Relaxed structures from a DFT study of the (203)[010] symmetric tilt grain boundary in C11b MoSi2

They can include metastable forms and reference structures, such as a clean host or a free molecule. Learned potentials proposed many of the starting structures, and made any amorphous part.

One form of the boundary (44 Mo and 88 Si atoms), relaxed in r2SCAN:
132
Lattice="3.2018 0 0 0 18.3509 0 0 0 30.5959" pbc="T T T"
Mo 1.601 17.084 0.025
Si 1.601 10.991 0.094
Si 1.601 4.85 0.201
Si 0 15.147 0.715
Mo 0 2.904 0.834
Si 0 9.021 0.863
Si 1.601 0.966 1.436
Si 1.601 13.196 1.394
Mo 1.601 7.082 1.585
Mo 0 11.244 2.142
Si 0 17.342 2.081
Si 0 5.149 2.282
Mo 1.601 15.442 2.729
Si 1.601 3.185 2.872
Si 1.601 9.307 2.97
Mo 0 1.234 3.466
Si 0 13.513 3.46
Si 0 7.354 3.642
Si 1.601 11.614 4.058
Si 1.601 17.634 4.132
Mo 1.601 5.383 4.319
Si 0 15.718 4.866
Si 0 3.487 5.015
Mo 0 9.566 5.028
Si 1.601 1.587 5.347
Mo 1.601 13.861 5.393
Si 1.601 7.512 5.629
Mo 0 17.913 6.151
Si 1.601 11.416 6.318
Si 0 5.495 6.631
Mo 1.601 3.6 7.016
Si 1.601 16.024 7.025
Si 0 13.272 7.209
Si 1.601 8.929 7.353
Si 1.601 1.07 7.56
Mo 0 10.675 8.102
Mo 1.601 6.509 8.436
Si 0 17.435 8.524
Si 1.601 12.474 8.967
Mo 0 2.035 9.186
Si 0 8.308 9.245
Si 0 14.356 9.344
Si 1.601 4.098 9.624
Mo 1.601 16.19 10.01
Si 1.601 10.222 10.111
Si 0 6.01 10.42
Si 0 18.255 10.693
Mo 0 12.096 10.863
Si 1.601 1.86 11.188
Mo 1.601 7.96 11.296
Si 1.601 14.026 11.424
Mo 0 3.788 11.846
Si 0 15.989 12.027
Si 0 9.857 12.104
Si 1.601 5.706 12.561
Mo 1.601 17.941 12.657
Si 1.601 11.831 12.838
Si 0 1.553 13.286
Si 0 7.657 13.333
Mo 0 13.775 13.48
Si 1.601 3.518 13.906
Mo 1.601 9.591 14.126
Si 1.601 15.706 14.096
Mo 0 5.434 14.652
Si 0 17.686 14.697
Si 0 11.527 14.852
Mo 1.601 1.267 15.323
Si 1.601 7.36 15.392
Si 1.601 13.501 15.499
Si 0 3.204 16.013
Mo 0 15.447 16.132
Si 0 9.33 16.161
Si 1.601 5.155 16.692
Si 1.601 17.385 16.734
Mo 1.601 11.269 16.883
Si 0 1.009 17.379
Mo 0 7.107 17.44
Si 0 13.202 17.58
Mo 1.601 2.909 18.027
Si 1.601 15.166 18.17
Si 1.601 9.043 18.268
Si 0 4.838 18.758
Mo 0 17.117 18.764
Si 0 10.997 18.94
Si 1.601 0.717 19.43
Si 1.601 6.737 19.356
Mo 1.601 12.968 19.617
Si 0 2.633 20.164
Mo 0 8.785 20.326
Si 0 14.864 20.313
Si 1.601 16.764 20.644
Mo 1.601 4.49 20.691
Si 1.601 10.839 20.927
Mo 0 0.438 21.449
Si 1.601 6.935 21.616
Si 0 12.856 21.929
Si 1.601 2.327 22.323
Mo 1.601 14.751 22.314
Si 0 5.079 22.507
Si 1.601 9.422 22.651
Si 1.601 17.281 22.858
Mo 0 7.676 23.4
Mo 1.601 11.842 23.734
Si 0 0.916 23.822
Si 1.601 5.877 24.265
Si 0 10.043 24.543
Mo 0 16.316 24.484
Si 0 3.995 24.642
Si 1.601 14.253 24.922
Mo 1.601 2.161 25.308
Si 1.601 8.129 25.409
Si 0 12.341 25.718
Si 0 0.095 25.991
Mo 0 6.255 26.161
Si 1.601 16.491 26.485
Mo 1.601 10.391 26.594
Si 1.601 4.325 26.722
Mo 0 14.563 27.144
Si 0 2.362 27.325
Si 0 8.494 27.402
Si 1.601 12.645 27.858
Mo 1.601 0.41 27.955
Si 1.601 6.52 28.136
Si 0 10.694 28.631
Si 0 16.798 28.584
Mo 0 4.576 28.778
Si 1.601 14.833 29.204
Si 1.601 2.645 29.394
Mo 1.601 8.76 29.424
Mo 0 12.917 29.949
Si 0 0.664 29.995
Si 0 6.824 30.15

One form of the boundary (44 Mo and 88 Si atoms), relaxed in r2SCAN:
132
Lattice="3.2018 0 0 0 18.3509 0 0 0 30.5085" pbc="T T T"
Si 2.401 5.443 0.34
Si 2.401 11.596 0.325
Mo 2.401 17.679 0.309
Mo 0.8 3.503 1.011
Si 0.8 9.622 1.022
Si 0.8 15.754 1.016
Si 2.401 1.551 1.683
Mo 2.401 7.684 1.722
Si 2.401 13.802 1.678
Si 0.8 5.746 2.376
Mo 0.8 11.847 2.384
Si 0.8 17.937 2.37
Si 2.401 3.756 3.026
Si 2.401 9.922 3.113
Mo 2.401 16.015 3.059
Mo 0.8 1.821 3.708
Si 0.8 7.97 3.744
Si 0.8 14.102 3.789
Si 2.401 12.203 4.3
Mo 2.401 6.015 4.423
Si 2.401 18.229 4.464
Si 0.8 4.013 5.059
Si 0.8 16.299 5.14
Mo 0.8 10.199 5.154
Si 2.401 8.319 5.731
Si 2.401 2.072 5.75
Mo 2.401 14.411 5.785
Si 0.8 6.14 6.373
Mo 0.8 0.186 6.489
Si 2.401 11.93 6.55
Mo 2.401 4.264 7.064
Si 2.401 16.585 7.137
Si 0.8 2.456 7.69
Si 0.8 8.117 7.654
Si 0.8 14.158 7.813
Mo 2.401 9.966 8.09
Si 0.8 11.842 8.787
Si 0.8 17.714 8.843
Mo 0.8 5.842 8.859
Mo 2.401 1.395 9.376
Si 2.401 7.655 9.517
Si 2.401 13.794 9.628
Si 0.8 3.48 10.03
Si 0.8 9.621 10.145
Mo 0.8 15.629 10.207
Si 2.401 5.393 10.764
Mo 2.401 11.535 10.826
Si 2.401 17.567 10.785
Si 0.8 1.226 11.417
Mo 0.8 7.367 11.535
Si 0.8 13.453 11.578
Mo 2.401 3.151 12.113
Si 2.401 9.279 12.207
Si 2.401 15.399 12.177
Si 0.8 5.093 12.836
Mo 0.8 17.344 12.848
Si 0.8 11.242 12.881
Si 2.401 0.93 13.508
Si 2.401 7.061 13.535
Mo 2.401 13.163 13.581
Si 0.8 2.895 14.171
Mo 0.8 9.006 14.246
Si 0.8 15.116 14.236
Mo 2.401 4.827 14.894
Si 2.401 10.931 14.937
Si 2.401 17.092 14.878
Mo 0.8 0.671 15.563
Si 0.8 6.755 15.579
Si 0.8 12.908 15.595
Si 2.401 2.597 16.27
Si 2.401 8.729 16.276
Mo 2.401 14.848 16.265
Si 0.8 4.549 16.932
Si 0.8 16.8 16.937
Mo 0.8 10.667 16.976
Si 2.401 0.414 17.624
Mo 2.401 6.504 17.638
Si 2.401 12.604 17.63
Mo 0.8 2.336 18.314
Si 0.8 14.594 18.28
Si 0.8 8.429 18.367
Si 2.401 4.249 19.043
Si 2.401 10.38 18.998
Mo 2.401 16.53 18.962
Si 0.8 6.148 19.555
Si 0.8 0.122 19.718
Mo 0.8 12.336 19.677
Si 2.401 14.337 20.314
Si 2.401 2.052 20.394
Mo 2.401 8.152 20.408
Mo 0.8 3.94 21.039
Si 0.8 10.032 20.986
Si 0.8 16.279 21.005
Si 2.401 12.211 21.628
Mo 2.401 18.165 21.744
Si 0.8 6.421 21.805
Mo 0.8 14.087 22.319
Si 0.8 1.766 22.391
Si 2.401 10.234 22.908
Si 2.401 15.895 22.944
Si 2.401 4.193 23.067
Mo 0.8 8.385 23.345
Si 2.401 6.509 24.041
Si 2.401 0.637 24.097
Mo 2.401 12.509 24.114
Mo 0.8 16.956 24.63
Si 0.8 10.696 24.772
Si 0.8 4.557 24.883
Si 2.401 14.871 25.284
Si 2.401 8.73 25.399
Mo 2.401 2.722 25.461
Si 0.8 0.783 26.039
Si 0.8 12.958 26.019
Mo 0.8 6.816 26.081
Si 2.401 17.125 26.672
Si 2.401 4.898 26.832
Mo 2.401 10.984 26.789
Si 0.8 2.952 27.431
Mo 0.8 15.2 27.367
Si 0.8 9.072 27.462
Mo 2.401 1.007 28.103
Si 2.401 7.109 28.135
Si 2.401 13.258 28.09
Mo 0.8 5.187 28.835
Si 0.8 11.29 28.789
Si 0.8 17.421 28.763
Si 2.401 15.456 29.425
Si 2.401 3.235 29.491
Mo 2.401 9.345 29.501
Si 0.8 1.259 30.133
Mo 0.8 13.524 30.149
Si 0.8 7.42 30.191

One form of the boundary (44 Mo and 88 Si atoms), relaxed in r2SCAN:
132
Lattice="3.2018 0 0 0 18.3509 0 0 0 30.3743" pbc="T T T"
Si 1.601 16.567 0.115
Mo 1.601 10.475 0.201
Si 0 2.397 0.585
Si 0 8.536 0.76
Mo 0 14.627 0.906
Mo 1.601 0.456 1.341
Si 1.601 6.565 1.311
Si 1.601 12.707 1.63
Mo 0 4.633 1.94
Si 0 16.89 2.146
Si 0 10.74 2.278
Si 1.601 2.702 2.594
Mo 1.601 8.791 2.816
Si 1.601 14.934 2.936
Si 0 0.75 3.342
Si 0 6.836 3.358
Mo 0 12.983 3.771
Si 1.601 4.886 3.974
Mo 1.601 17.207 4.17
Si 1.601 11.011 4.42
Mo 0 2.976 4.571
Si 0 8.987 4.882
Si 0 15.351 5.036
Si 1.601 1.121 5.329
Mo 1.601 7.04 5.373
Si 1.601 13.597 5.764
Si 0 5.202 6.071
Si 0 17.592 6.224
Si 1.601 3.358 6.472
Si 0 11.829 6.511
Mo 1.601 9.902 6.8
Mo 1.601 15.8 7.027
Si 0 7.851 7.053
Mo 0 1.571 7.327
Si 1.601 18.197 8.11
Si 0 4.14 8.232
Mo 1.601 12.86 8.243
Si 1.601 6.752 8.643
Si 0 14.706 8.798
Si 1.601 2.271 9.119
Mo 0 8.623 9.276
Si 1.601 10.608 9.523
Si 1.601 16.692 9.746
Mo 1.601 4.66 10.074
Si 0 12.534 10.256
Mo 0 0.404 10.376
Si 0 6.513 10.662
Mo 1.601 14.534 11.006
Si 1.601 8.463 11.269
Si 1.601 2.41 11.375
Si 0 16.494 11.707
Mo 0 10.384 11.83
Si 0 4.304 11.997
Si 1.601 0.103 12.419
Si 1.601 12.303 12.381
Mo 1.601 6.226 12.724
Si 0 14.271 13.032
Mo 0 2.045 13.28
Si 0 8.154 13.313
Si 1.601 10.122 13.846
Mo 1.601 16.225 13.756
Si 1.601 3.995 14.04
Mo 0 12.049 14.478
Si 0 18.154 14.5
Si 0 5.954 14.725
Si 1.601 13.983 15.1
Si 1.601 1.784 15.302
Mo 1.601 7.876 15.388
Si 0 15.954 15.772
Si 0 9.815 15.947
Mo 0 3.724 16.093
Si 1.601 11.786 16.498
Mo 1.601 17.895 16.528
Si 1.601 5.644 16.818
Mo 0 13.718 17.127
Si 0 1.461 17.333
Si 0 7.611 17.465
Si 1.601 15.649 17.782
Mo 1.601 9.56 18.003
Si 1.601 3.417 18.123
Si 0 11.515 18.545
Si 0 17.601 18.529
Mo 0 5.368 18.959
Si 1.601 13.465 19.161
Mo 1.601 1.144 19.357
Si 1.601 7.34 19.607
Mo 0 15.375 19.758
Si 0 9.364 20.069
Si 0 3 20.223
Si 1.601 17.23 20.516
Mo 1.601 11.311 20.56
Si 1.601 4.753 20.951
Si 0 13.148 21.259
Si 0 0.759 21.411
Si 0 6.522 21.698
Si 1.601 14.993 21.66
Mo 1.601 8.449 21.987
Mo 1.601 2.55 22.214
Si 0 10.5 22.24
Mo 0 16.78 22.514
Si 1.601 0.154 23.298
Mo 1.601 5.491 23.43
Si 0 14.211 23.419
Si 1.601 11.598 23.83
Si 0 3.645 23.985
Si 1.601 16.08 24.306
Mo 0 9.727 24.463
Si 1.601 7.743 24.71
Si 1.601 1.659 24.934
Mo 1.601 13.691 25.261
Si 0 5.817 25.443
Mo 0 17.947 25.563
Si 0 11.838 25.849
Mo 1.601 3.817 26.193
Si 1.601 9.888 26.456
Si 1.601 15.941 26.563
Si 0 1.857 26.894
Mo 0 7.967 27.017
Si 0 14.047 27.185
Si 1.601 6.048 27.568
Si 1.601 18.247 27.606
Mo 1.601 12.124 27.912
Si 0 4.08 28.219
Si 0 10.197 28.5
Mo 0 16.306 28.467
Mo 1.601 2.126 28.944
Si 1.601 8.229 29.033
Si 1.601 14.356 29.228
Si 0 0.197 29.687
Mo 0 6.302 29.666
Si 0 12.397 29.912
Si 1.601 4.368 30.287

One form of the boundary (44 Mo and 88 Si atoms), relaxed in r2SCAN:
132
Lattice="3.2018 0 0 0 18.3509 0 0 0 30.6268" pbc="T T T"
Si 0.8 2.239 0.397
Si 0.8 8.352 0.359
Mo 0.8 14.496 0.389
Si 2.401 6.391 1.036
Mo 2.401 0.309 1.1
Si 2.401 12.534 1.061
Si 0.8 10.544 1.692
Mo 0.8 4.462 1.767
Si 0.8 16.725 1.793
Mo 2.401 8.613 2.373
Si 2.401 14.742 2.426
Si 2.401 2.543 2.472
Mo 0.8 12.803 3.027
Si 0.8 6.71 3.147
Si 0.8 0.566 3.16
Si 2.401 10.852 3.695
Si 2.401 4.755 3.831
Mo 2.401 16.99 3.817
Si 0.8 8.912 4.481
Si 0.8 15.02 4.461
Mo 0.8 2.79 4.558
Si 2.401 13.071 5.085
Mo 2.401 6.986 5.189
Si 2.401 0.839 5.261
Mo 0.8 11.179 5.638
Si 0.8 17.204 5.873
Si 0.8 5.089 5.968
Si 2.401 9.378 6.447
Mo 2.401 15.254 6.424
Si 2.401 3.153 6.472
Si 0.8 13.412 7.108
Mo 0.8 1.06 7.329
Si 0.8 7.294 7.347
Si 2.401 17.441 7.85
Mo 2.401 11.592 7.905
Mo 2.401 5.408 7.993
Si 2.401 2.719 8.711
Mo 2.401 8.685 8.902
Si 2.401 14.948 8.898
Si 0.8 10.534 9.482
Si 0.8 17.11 9.688
Si 0.8 4.7 9.902
Mo 2.401 0.662 10.243
Si 2.401 12.843 10.163
Si 2.401 6.642 10.289
Si 0.8 2.487 10.942
Si 0.8 8.509 10.878
Mo 0.8 14.814 10.896
Mo 2.401 10.512 11.542
Si 2.401 16.716 11.65
Si 2.401 4.401 11.795
Si 0.8 12.489 12.181
Si 0.8 0.298 12.293
Mo 0.8 6.323 12.286
Si 2.401 14.457 12.946
Mo 2.401 2.2 13.002
Si 2.401 8.315 12.952
Si 0.8 10.293 13.588
Si 0.8 4.127 13.734
Mo 0.8 16.394 13.65
Si 2.401 6.112 14.349
Mo 2.401 12.221 14.283
Si 2.401 18.314 14.377
Si 0.8 1.92 15.05
Mo 0.8 8.042 14.957
Si 0.8 14.145 15.019
Mo 2.401 3.855 15.703
Si 2.401 9.999 15.673
Si 2.401 16.112 15.711
Si 0.8 11.96 16.349
Si 0.8 5.817 16.374
Mo 0.8 18.042 16.413
Si 2.401 7.807 17.006
Si 2.401 1.625 17.107
Mo 2.401 13.889 17.081
Si 0.8 3.609 17.74
Mo 0.8 9.737 17.686
Si 0.8 15.807 17.786
Mo 2.401 5.548 18.34
Si 2.401 11.641 18.46
Si 2.401 17.785 18.473
Si 0.8 7.499 19.008
Mo 0.8 1.361 19.131
Si 0.8 13.596 19.144
Si 2.401 3.331 19.774
Si 2.401 9.439 19.794
Mo 2.401 15.561 19.871
Si 0.8 5.28 20.399
Mo 0.8 11.365 20.502
Si 0.8 17.512 20.574
Mo 2.401 7.172 20.951
Si 2.401 1.147 21.187
Si 2.401 13.262 21.281
Mo 0.8 3.097 21.738
Si 0.8 8.973 21.76
Si 0.8 15.198 21.786
Si 2.401 4.939 22.421
Mo 2.401 17.291 22.643
Si 2.401 11.057 22.661
Si 0.8 0.91 23.163
Mo 0.8 6.759 23.219
Mo 0.8 12.943 23.306
Si 0.8 15.632 24.025
Si 0.8 3.403 24.212
Mo 0.8 9.666 24.216
Si 2.401 7.817 24.796
Si 2.401 1.241 25.001
Si 2.401 13.651 25.216
Si 0.8 5.508 25.476
Si 0.8 11.709 25.602
Mo 0.8 17.689 25.556
Mo 2.401 3.537 26.21
Si 2.401 9.842 26.191
Si 2.401 15.864 26.256
Mo 0.8 7.839 26.856
Si 0.8 1.635 26.963
Si 0.8 13.95 27.109
Si 2.401 5.862 27.495
Mo 2.401 12.028 27.599
Si 2.401 18.053 27.607
Si 0.8 3.894 28.259
Si 0.8 10.036 28.266
Mo 0.8 16.15 28.316
Si 2.401 8.058 28.902
Mo 2.401 1.957 28.964
Si 2.401 14.224 29.048
Mo 0.8 6.129 29.596
Si 0.8 0.037 29.69
Si 0.8 12.239 29.662
Si 2.401 4.206 30.332
Mo 2.401 10.309 30.271
Si 2.401 16.431 30.363

The cleaved cell (44 Mo and 88 Si atoms, net moment 0.7 μB), relaxed in r2SCAN:
132
Lattice="3.2018 0 0 0 18.3509 0 0 0 43.5959" pbc="T T F"
Si 1.577 8.546 6.447
Mo 3.178 10.425 7.076
Mo 1.577 6.363 7.731
Si 1.577 12.352 7.66
Si 1.577 0.225 7.762
Si 3.178 8.205 8.327
Mo 3.178 2.076 8.387
Si 3.178 14.397 8.446
Si 1.577 4.061 8.945
Si 1.577 10.16 9.019
Mo 1.577 16.283 9.058
Si 3.178 5.966 9.619
Si 3.178 18.213 9.645
Mo 3.178 12.135 9.713
Si 1.577 1.828 10.327
Mo 1.577 7.955 10.41
Si 1.577 14.049 10.408
Si 3.178 16.003 11.029
Mo 3.178 3.769 11.053
Si 3.178 9.875 11.082
Si 1.577 5.704 11.703
Mo 1.577 17.932 11.738
Si 1.577 11.839 11.763
Si 3.178 1.525 12.384
Si 3.178 7.665 12.406
Mo 3.178 13.761 12.459
Si 1.577 3.492 13.057
Mo 1.577 9.61 13.13
Si 1.577 15.701 13.114
Si 3.178 17.663 13.742
Mo 3.178 5.434 13.764
Si 3.178 11.535 13.838
Mo 1.577 1.244 14.423
Si 1.577 7.37 14.454
Si 1.577 13.489 14.497
Si 3.178 3.184 15.113
Si 3.178 9.339 15.183
Mo 3.178 15.421 15.16
Si 1.577 5.148 15.781
Si 1.577 17.361 15.785
Mo 1.577 11.265 15.895
Si 3.178 0.983 16.458
Mo 3.178 7.11 16.497
Si 3.178 13.193 16.6
Mo 1.577 2.892 17.113
Si 1.577 15.146 17.201
Si 1.577 9.044 17.303
Si 3.178 4.829 17.83
Mo 3.178 17.091 17.82
Si 3.178 10.992 17.961
Si 1.577 6.736 18.412
Si 1.577 0.693 18.498
Mo 1.577 12.953 18.649
Si 3.178 2.616 19.239
Mo 3.178 8.781 19.365
Si 3.178 14.845 19.354
Si 1.577 16.741 19.697
Mo 1.577 4.481 19.755
Si 1.577 10.828 19.958
Mo 3.178 0.415 20.515
Si 1.577 6.928 20.67
Si 3.178 12.839 20.968
Si 1.577 2.308 21.394
Mo 1.577 14.732 21.362
Si 3.178 5.073 21.565
Si 1.577 9.423 21.696
Si 1.577 17.255 21.912
Mo 3.178 7.677 22.448
Mo 1.577 11.845 22.786
Si 3.178 0.893 22.888
Si 1.577 5.872 23.313
Mo 3.178 16.312 23.547
Si 3.178 10.046 23.592
Si 3.178 3.987 23.69
Si 1.577 14.252 23.983
Mo 1.577 2.152 24.361
Si 1.577 8.131 24.455
Si 3.178 12.344 24.775
Si 3.178 0.09 25.062
Mo 3.178 6.256 25.207
Mo 1.577 10.396 25.646
Si 1.577 16.488 25.555
Si 1.577 4.32 25.763
Mo 3.178 14.564 26.21
Si 3.178 2.353 26.38
Si 3.178 8.499 26.443
Si 1.577 12.65 26.923
Mo 1.577 0.403 27.023
Si 1.577 6.522 27.17
Si 3.178 10.705 27.683
Si 3.178 16.795 27.666
Mo 3.178 4.57 27.814
Si 1.577 14.836 28.28
Si 1.577 2.635 28.443
Mo 1.577 8.769 28.461
Mo 3.178 12.922 29.019
Si 3.178 0.656 29.076
Si 3.178 6.827 29.164
Mo 1.577 17.077 29.707
Si 1.577 4.844 29.819
Si 1.577 11.006 29.752
Si 3.178 15.144 30.403
Mo 3.178 2.9 30.477
Si 3.178 9.041 30.481
Si 1.577 0.957 31.138
Si 1.577 13.199 31.077
Mo 1.577 7.093 31.174
Mo 3.178 11.259 31.808
Si 3.178 17.343 31.776
Si 3.178 5.149 31.858
Mo 1.577 15.423 32.427
Si 1.577 3.17 32.516
Si 1.577 9.328 32.558
Mo 3.178 1.241 33.145
Si 3.178 7.361 33.207
Si 3.178 13.496 33.19
Si 1.577 11.607 33.776
Mo 1.577 5.433 33.889
Si 1.577 17.652 33.857
Si 3.178 15.717 34.512
Si 3.178 3.453 34.582
Mo 3.178 9.571 34.557
Mo 1.577 13.834 35.143
Si 1.577 1.512 35.25
Si 1.577 7.665 35.156
Mo 3.178 17.955 35.816
Si 3.178 5.652 35.948
Si 1.577 11.097 36.092
Si 1.577 16.103 36.402
Mo 1.577 3.714 36.503
Si 3.178 12.813 36.77
Si 3.178 1.858 37.149

The cleaved cell (44 Mo and 88 Si atoms), relaxed in r2SCAN:
132
Lattice="3.2018 0 0 0 18.3509 0 0 0 43.5959" pbc="T T F"
Si 0 5.248 6.473
Si 1.601 8.652 6.743
Si 1.601 0.986 6.906
Mo 1.601 3.465 6.934
Mo 0 10.465 7.406
Si 0 17.777 7.862
Mo 1.601 6.392 7.981
Si 1.601 12.38 7.98
Si 0 8.276 8.638
Mo 0 2.072 8.669
Si 0 14.347 8.79
Si 1.601 4.111 9.306
Si 1.601 10.191 9.337
Mo 1.601 16.236 9.37
Si 0 6.03 9.945
Mo 0 12.137 10.062
Si 0 18.261 10.14
Si 1.601 1.827 10.671
Mo 1.601 7.96 10.726
Si 1.601 14.042 10.751
Mo 0 3.763 11.331
Si 0 9.883 11.411
Si 0 15.995 11.371
Si 1.601 5.721 12.039
Si 1.601 11.848 12.104
Mo 1.601 17.94 12.075
Si 0 1.54 12.747
Si 0 7.683 12.735
Mo 0 13.779 12.8
Si 1.601 3.515 13.386
Mo 1.601 9.62 13.466
Si 1.601 15.705 13.464
Mo 0 5.442 14.084
Si 0 17.68 14.113
Si 0 11.544 14.177
Mo 1.601 1.26 14.757
Si 1.601 7.384 14.791
Si 1.601 13.504 14.845
Si 0 3.205 15.454
Si 0 9.355 15.518
Mo 0 15.441 15.499
Si 1.601 5.17 16.117
Si 1.601 17.379 16.139
Mo 1.601 11.284 16.233
Si 0 1.008 16.805
Mo 0 7.128 16.831
Si 0 13.209 16.943
Mo 1.601 2.915 17.448
Si 1.601 9.062 17.641
Si 1.601 15.166 17.55
Si 0 4.851 18.169
Mo 0 17.113 18.16
Si 0 11.011 18.303
Si 1.601 0.717 18.843
Si 1.601 6.758 18.75
Mo 1.601 12.973 18.989
Si 0 2.64 19.583
Mo 0 8.803 19.7
Si 0 14.866 19.699
Si 1.601 16.763 20.041
Mo 1.601 4.504 20.093
Si 1.601 10.844 20.295
Mo 0 0.437 20.855
Si 1.601 6.952 21.009
Si 0 12.86 21.313
Si 1.601 2.328 21.739
Mo 1.601 14.754 21.701
Si 0 5.096 21.904
Si 1.601 9.448 22.042
Si 1.601 17.274 22.253
Mo 0 7.699 22.787
Mo 1.601 11.866 23.13
Si 0 0.907 23.229
Si 1.601 5.892 23.653
Si 0 10.066 23.936
Mo 0 16.334 23.889
Si 0 4.007 24.028
Si 1.601 14.272 24.325
Mo 1.601 2.171 24.699
Si 1.601 8.15 24.797
Si 0 12.365 25.118
Si 0 0.108 25.403
Mo 0 6.274 25.546
Si 1.601 16.506 25.896
Mo 1.601 10.415 25.988
Si 1.601 4.338 26.103
Mo 0 14.582 26.553
Si 0 2.372 26.716
Si 0 8.516 26.785
Si 1.601 12.668 27.265
Mo 1.601 0.42 27.361
Si 1.601 6.54 27.515
Si 0 10.723 28.025
Si 0 16.815 28.005
Mo 0 4.588 28.153
Si 1.601 14.853 28.622
Si 1.601 2.652 28.779
Mo 1.601 8.789 28.801
Si 0 0.676 29.411
Mo 0 12.942 29.363
Si 0 6.844 29.513
Si 1.601 11.02 30.091
Mo 1.601 17.096 30.051
Si 1.601 4.866 30.163
Si 0 15.161 30.745
Mo 0 2.911 30.8
Si 0 9.051 30.828
Si 1.601 13.214 31.418
Si 1.601 0.984 31.466
Mo 1.601 7.11 31.514
Mo 0 11.278 32.145
Si 0 17.363 32.111
Si 0 5.161 32.22
Si 1.601 3.199 32.838
Mo 1.601 15.447 32.77
Si 1.601 9.325 32.904
Mo 0 1.282 33.506
Si 0 13.515 33.532
Si 0 7.35 33.595
Si 1.601 11.622 34.097
Mo 1.601 5.434 34.184
Si 1.601 17.673 34.189
Si 0 3.541 34.794
Mo 0 9.598 34.89
Si 0 15.743 34.858
Si 1.601 7.68 35.483
Mo 1.601 13.847 35.491
Si 1.601 1.514 35.571
Mo 0 17.926 36.124
Si 1.601 11.118 36.402
Si 1.601 16.106 36.741
Si 0 12.817 37.123
